Relaxed structures: Fm-3m Al(110) on Pnma PrScO3(100)

4 cells of Al(110) on 1 of PrScO3(100), with [1-10] along [001]; the film is strained by +1.0% and −0.3% in the plane and −0.2% along its normal. The learned potential PET-MAD placed the film on the substrate, for up to three pairs of terminations. DFT then relaxed up to 6 Å on each side of the interface, with the rest of the substrate held and the rest of the film rigid, and the same atoms of each slab alone.

The interface (36 Al, 42 O, 14 Pr and 14 Sc atoms), relaxed in r2SCAN+rVV10:
106
Lattice="5.6084 0 0 0 8.0379 0 0 0 46.08" pbc="T T F"
O 3.661 0.114 6.911
O 3.662 3.905 6.907
O 0.492 2.012 7.525
Pr 2.896 6.031 7.604
Sc 5.443 0.099 7.854
Sc 5.44 3.925 7.853
O 5.229 6.031 7.895
Pr 2.772 2.014 7.964
O 1.619 4.414 8.966
O 1.619 7.642 8.967
O 4.505 0.393 9.58
O 4.503 3.623 9.579
Pr 0.098 6.029 10.38
O 2.242 2.011 10.475
Sc 2.77 0.016 10.682
Sc 2.769 4.005 10.683
O 3.337 6.03 10.816
Pr 5.54 2.01 11.015
O 1.121 4.461 11.876
O 1.121 7.596 11.876
O 3.925 0.442 12.445
O 3.925 3.577 12.445
Pr 2.726 6.028 13.299
O 0.584 2.01 13.399
Sc 0 0 13.612
Sc 0 4.019 13.612
O 5.025 6.028 13.825
Pr 2.883 2.01 13.924
O 1.683 4.461 14.778
O 1.683 7.596 14.778
O 4.488 0.442 15.348
O 4.488 3.577 15.348
Pr 0.079 6.028 16.202
O 2.221 2.01 16.301
Sc 2.804 0 16.514
Sc 2.804 4.019 16.514
O 3.388 6.028 16.727
Pr 5.53 2.01 16.827
O 1.121 4.461 17.681
O 1.121 7.596 17.681
O 3.925 0.442 18.25
O 3.925 3.577 18.25
Pr 2.726 6.028 19.104
O 0.584 2.01 19.203
Sc 0 0 19.416
Sc 0 4.019 19.416
O 5.025 6.028 19.63
Pr 2.883 2.01 19.729
O 1.683 4.461 20.583
O 1.683 7.596 20.583
O 4.483 0.429 21.151
O 4.483 3.589 21.151
Pr 0.063 6.028 22.011
O 2.236 2.009 22.099
Sc 2.806 0.009 22.313
Sc 2.806 4.009 22.313
O 3.345 6.028 22.528
Pr 5.535 2.009 22.627
O 1.101 4.405 23.432
O 1.101 7.651 23.432
O 3.897 0.44 24.09
O 3.897 3.578 24.09
Pr 2.792 6.028 24.898
O 0.499 2.009 24.985
Sc 0.026 4.078 25.137
O 5.08 6.028 25.138
Sc 0.026 7.978 25.137
Pr 2.785 2.009 25.569
O 1.797 4.252 26.201
O 1.797 7.804 26.201
Al 1.677 4.141 27.973
Al 1.677 7.914 27.973
Al 4.497 0.016 28.097
Al 4.497 4 28.097
Al 3.042 2.008 29.233
Al 0.336 2.008 29.298
Al 0.301 6.027 29.381
Al 3.103 6.027 29.351
Al 1.705 0.015 30.825
Al 4.502 0.029 30.817
Al 1.705 4.001 30.825
Al 4.502 3.988 30.817
Al 0.284 2.008 32.214
Al 3.124 2.008 32.208
Al 0.295 6.027 32.213
Al 3.12 6.027 32.199
Al 1.706 4.018 33.691
Al 4.51 4.018 33.691
Al 1.706 8.037 33.691
Al 4.51 8.037 33.691
Al 0.304 2.007 35.126
Al 3.108 2.007 35.126
Al 0.304 6.026 35.126
Al 3.108 6.026 35.126
Al 1.707 4.017 36.49
Al 4.511 4.017 36.49
Al 1.707 8.036 36.49
Al 4.511 8.036 36.49
Al 0.303 2.007 37.956
Al 3.107 2.007 37.956
Al 0.303 6.026 37.956
Al 3.107 6.026 37.956
Al 1.705 4.014 39.262
Al 4.509 4.014 39.262
Al 1.705 8.033 39.262
Al 4.509 8.033 39.262

The slab of Pnma PrScO3(100) alone (42 O, 14 Pr and 14 Sc atoms), relaxed in r2SCAN+rVV10:
70
Lattice="5.6084 0 0 0 8.0379 0 0 0 33.6" pbc="T T F"
O 3.661 0.114 7.203
O 3.662 3.905 7.199
O 0.492 2.012 7.816
Pr 2.896 6.031 7.895
Sc 5.443 0.099 8.146
Sc 5.44 3.925 8.144
O 5.229 6.031 8.187
Pr 2.772 2.014 8.255
O 1.619 4.414 9.258
O 1.619 7.642 9.259
O 4.505 0.393 9.871
O 4.503 3.623 9.87
Pr 0.098 6.029 10.672
O 2.242 2.011 10.766
Sc 2.77 0.016 10.974
Sc 2.769 4.005 10.974
O 3.337 6.03 11.107
Pr 5.54 2.01 11.307
O 1.121 4.461 12.168
O 1.121 7.596 12.168
O 3.925 0.442 12.737
O 3.925 3.577 12.737
Pr 2.726 6.028 13.591
O 0.584 2.01 13.69
Sc 0 0 13.903
Sc 0 4.019 13.903
O 5.025 6.028 14.116
Pr 2.883 2.01 14.216
O 1.683 4.461 15.07
O 1.683 7.596 15.07
O 4.488 0.442 15.639
O 4.488 3.577 15.639
Pr 0.079 6.028 16.493
O 2.221 2.01 16.593
Sc 2.804 0 16.806
Sc 2.804 4.019 16.806
O 3.388 6.028 17.019
Pr 5.53 2.01 17.118
O 1.121 4.461 17.972
O 1.121 7.596 17.972
O 3.925 0.442 18.541
O 3.925 3.577 18.541
Pr 2.726 6.028 19.395
O 0.584 2.01 19.495
Sc 0 0 19.708
Sc 0 4.019 19.708
O 5.025 6.028 19.921
Pr 2.883 2.01 20.02
O 1.683 4.461 20.874
O 1.683 7.596 20.874
O 4.469 0.445 21.416
O 4.469 3.574 21.416
Pr 0.08 6.028 22.268
O 2.244 2.009 22.502
Sc 2.832 4.032 22.617
Sc 2.832 8.025 22.617
O 3.385 6.028 22.831
Pr 5.486 2.01 22.945
O 1.104 4.434 23.719
O 1.104 7.623 23.719
O 3.999 0.418 24.318
O 3.999 3.6 24.318
Pr 2.828 6.028 25.276
O 0.377 2.009 25.383
Sc 0.165 4.125 25.45
Sc 0.165 7.932 25.45
Pr 2.69 2.009 25.65
O 5.089 6.028 25.762
O 1.94 4.15 26.367
O 1.94 7.907 26.367

The strained slab of Fm-3m Al(110) alone (36 Al atoms), relaxed in r2SCAN+rVV10:
36
Lattice="5.6084 0 0 0 8.0379 0 0 0 25.6" pbc="T T F"
Al 1.688 4.016 7.15
Al 4.493 4.016 7.15
Al 1.688 8.035 7.15
Al 4.493 8.035 7.15
Al 0.286 2.006 8.441
Al 3.09 2.006 8.441
Al 0.286 6.025 8.441
Al 3.091 6.025 8.441
Al 1.688 4.016 9.921
Al 4.493 4.016 9.921
Al 1.688 8.035 9.921
Al 4.493 8.035 9.921
Al 0.286 2.007 11.314
Al 3.09 2.007 11.314
Al 0.286 6.026 11.314
Al 3.09 6.026 11.314
Al 1.688 4.016 12.794
Al 4.492 4.016 12.794
Al 1.688 8.035 12.794
Al 4.492 8.035 12.794
Al 0.286 2.006 14.229
Al 3.091 2.006 14.229
Al 0.286 6.025 14.229
Al 3.091 6.025 14.229
Al 1.689 4.016 15.594
Al 4.493 4.016 15.594
Al 1.689 8.034 15.594
Al 4.493 8.034 15.594
Al 0.285 2.006 17.06
Al 3.089 2.006 17.06
Al 0.285 6.025 17.06
Al 3.089 6.025 17.06
Al 1.687 4.013 18.366
Al 4.491 4.013 18.366
Al 1.687 8.032 18.366
Al 4.491 8.032 18.366
